Relaxed structures: Fm-3m Al(100) on C2/c MgGeO3(110)

8 cells of Al(100) on 2 of MgGeO3(110), with [03-1] along [1-10]; the film is strained by +3.7% and +1.3% in the plane and −2.4% along its normal. The learned potential PET-MAD placed the film on the substrate, for up to three pairs of terminations. DFT then relaxed up to 6 Å on each side of the interface, with the rest of the substrate held and the rest of the film rigid, and the same atoms of each slab alone.

The interface (Al48Ge24Mg24O72), relaxed in r2SCAN+rVV10:
168
Lattice="-0.8669 6.4606 0 -10.2907 0 0 0 0 44.8" pbc="T T F"
O -6.721 6.324 6.868
O -1.575 6.324 6.868
Mg -6.556 1.532 7.527
Mg -1.411 1.532 7.527
O -7.309 3.426 7.499
O -2.164 3.426 7.499
Ge -6.634 4.982 7.891
Ge -1.489 4.982 7.891
O -8.276 1.024 8.228
O -3.131 1.024 8.228
O -10.055 4.701 8.477
O -4.91 4.701 8.477
Mg -8.936 2.863 8.656
Mg -3.791 2.863 8.656
O -5.538 1.97 9.162
O -0.392 1.97 9.162
Ge -9.213 6.108 9.253
Ge -4.068 6.108 9.253
O -7.523 5.46 9.453
O -2.378 5.46 9.453
O -7.995 2.823 10.469
O -2.849 2.823 10.469
Ge -6.302 2.24 10.665
Ge -1.157 2.24 10.665
O -9.927 6.398 10.787
O -4.782 6.398 10.787
O -10.58 3.661 11.344
O -5.435 3.661 11.344
Mg -6.479 5.563 11.411
Mg -1.334 5.563 11.411
O -6.404 0.991 11.863
O -1.259 0.991 11.863
Ge -8.893 3.405 11.915
Ge -3.748 3.405 11.915
O -8.14 4.865 12.326
O -2.995 4.865 12.326
Mg -8.165 0.201 12.622
Mg -3.02 0.201 12.622
O -8.985 2.096 13.049
O -3.839 2.096 13.049
O -10.786 5.879 13.375
O -5.641 5.879 13.375
Mg -5.593 1.313 13.802
Mg -0.447 1.313 13.802
O -6.485 3.11 14.098
O -1.339 3.11 14.098
O -7.346 0.516 14.539
O -2.201 0.516 14.539
Ge -10.88 4.582 14.534
Ge -5.735 4.582 14.534
Mg -8.165 2.398 14.952
Mg -3.02 2.398 14.952
O -9.178 4.308 15.09
O -4.033 4.308 15.09
O -9.846 1.504 15.612
O -4.701 1.504 15.612
Ge -8.307 5.743 15.766
Ge -3.162 5.743 15.766
O -6.605 5.173 16.006
O -1.46 5.173 16.006
O -7.153 2.424 16.867
O -2.007 2.424 16.867
Ge -5.451 1.853 17.107
Ge -0.305 1.853 17.107
O -9.057 6.092 17.261
O -3.912 6.092 17.261
O -9.726 3.288 17.783
O -4.58 3.288 17.783
Mg -10.738 5.199 17.922
Mg -5.593 5.199 17.922
O -5.545 0.62 18.334
O -0.4 0.62 18.334
Ge -8.024 3.015 18.339
Ge -2.878 3.015 18.339
O -7.274 4.487 18.775
O -2.128 4.487 18.775
Mg -8.165 6.283 19.072
Mg -3.02 6.283 19.072
O -8.118 1.718 19.498
O -2.972 1.718 19.498
O -9.919 5.5 19.825
O -4.774 5.5 19.825
Mg -9.871 0.935 20.251
Mg -4.726 0.935 20.251
O -5.626 2.728 20.532
O -0.486 2.725 20.523
O -6.485 0.134 21.021
O -1.346 0.139 21.028
Ge -10.023 4.188 20.955
Ge -4.87 4.192 20.964
Mg -7.293 2.024 21.43
Mg -2.154 2.029 21.429
O -8.336 3.936 21.556
O -3.19 3.943 21.577
O -8.984 1.176 22.06
O -3.846 1.174 22.076
Ge -7.447 5.353 22.233
Ge -2.309 5.37 22.253
O -10.907 4.764 22.412
O -5.756 4.757 22.428
O -6.29 2.034 23.404
O -1.156 2.063 23.365
Ge -9.734 1.473 23.57
Ge -4.574 1.451 23.599
O -8.171 5.647 23.758
O -3.049 5.666 23.775
Mg -9.918 4.806 24.223
O -8.883 2.897 24.312
Mg -4.77 4.763 24.27
O -3.715 2.865 24.361
O -9.799 0.147 24.641
O -4.63 0.131 24.691
Ge -7.188 2.621 24.884
Ge -1.988 2.682 24.864
O -1.224 4.165 25.212
O -6.385 4.086 25.263
Mg -7.171 5.969 25.484
Mg -2.03 6.01 25.521
O -7.206 1.271 26.002
O -1.746 1.455 26.086
Al -7.662 1.153 27.811
Al -1.409 1.819 27.885
Al -3.883 0.223 28.106
Al -9.355 3.515 28.067
Al -3.04 4.419 28.062
Al -5.222 2.719 28.156
Al -7.031 5.106 28.224
Al -10.846 5.936 28.156
Al -5.772 0.702 30.049
Al -9.688 1.501 29.98
Al -3.322 2.283 30.01
Al -7.362 3.053 29.989
Al -1.036 3.89 29.983
Al -2.632 6.367 30.002
Al -4.973 4.715 30.079
Al -8.965 5.54 30.079
Al -1.368 1.879 31.943
Al -3.758 0.293 31.952
Al -7.741 1.101 31.963
Al -5.34 2.683 31.95
Al -9.322 3.508 31.951
Al -2.996 4.307 31.963
Al -6.972 5.107 31.969
Al -10.958 5.927 31.951
Al -5.731 0.676 33.917
Al -9.698 1.483 33.917
Al -3.375 2.291 33.917
Al -7.343 3.099 33.917
Al -1.019 3.906 33.917
Al -4.987 4.714 33.917
Al -8.954 5.521 33.917
Al -2.631 6.329 33.917
Al -3.748 0.27 35.889
Al -7.715 1.078 35.889
Al -1.392 1.885 35.889
Al -5.359 2.693 35.889
Al -9.326 3.501 35.889
Al -3.003 4.308 35.889
Al -6.971 5.116 35.889
Al -10.938 5.923 35.889
Al -5.731 0.673 37.879
Al -9.699 1.481 37.879
Al -3.375 2.288 37.879
Al -7.343 3.096 37.879
Al -1.019 3.903 37.879
Al -4.987 4.711 37.879
Al -8.954 5.519 37.879
Al -2.631 6.326 37.879

The strained slab of Fm-3m Al(100) alone (Al48), relaxed in r2SCAN+rVV10:
48
Lattice="-0.8669 6.4606 0 -10.2907 0 0 0 0 23.04" pbc="T T F"
Al -3.758 0.275 6.619
Al -7.725 1.083 6.619
Al -1.402 1.89 6.619
Al -5.369 2.698 6.619
Al -9.336 3.505 6.619
Al -3.013 4.313 6.619
Al -6.98 5.12 6.619
Al -10.948 5.928 6.619
Al -5.741 0.679 8.599
Al -9.709 1.487 8.599
Al -3.385 2.294 8.599
Al -7.352 3.102 8.599
Al -1.029 3.909 8.599
Al -4.997 4.717 8.599
Al -8.964 5.524 8.599
Al -2.641 6.332 8.599
Al -3.758 0.276 10.539
Al -7.725 1.084 10.539
Al -1.402 1.891 10.539
Al -5.369 2.699 10.539
Al -9.336 3.506 10.539
Al -3.013 4.314 10.539
Al -6.981 5.122 10.539
Al -10.948 5.929 10.539
Al -5.742 0.681 12.509
Al -9.709 1.488 12.509
Al -3.385 2.296 12.509
Al -7.353 3.103 12.509
Al -1.03 3.911 12.509
Al -4.997 4.719 12.509
Al -8.964 5.526 12.509
Al -2.641 6.334 12.509
Al -3.758 0.275 14.481
Al -7.725 1.083 14.481
Al -1.402 1.89 14.481
Al -5.369 2.698 14.481
Al -9.337 3.505 14.481
Al -3.014 4.313 14.481
Al -6.981 5.12 14.481
Al -10.948 5.928 14.481
Al -5.742 0.678 16.471
Al -9.709 1.485 16.471
Al -3.386 2.293 16.471
Al -7.353 3.101 16.471
Al -1.03 3.908 16.471
Al -4.997 4.716 16.471
Al -8.964 5.523 16.471
Al -2.641 6.331 16.471
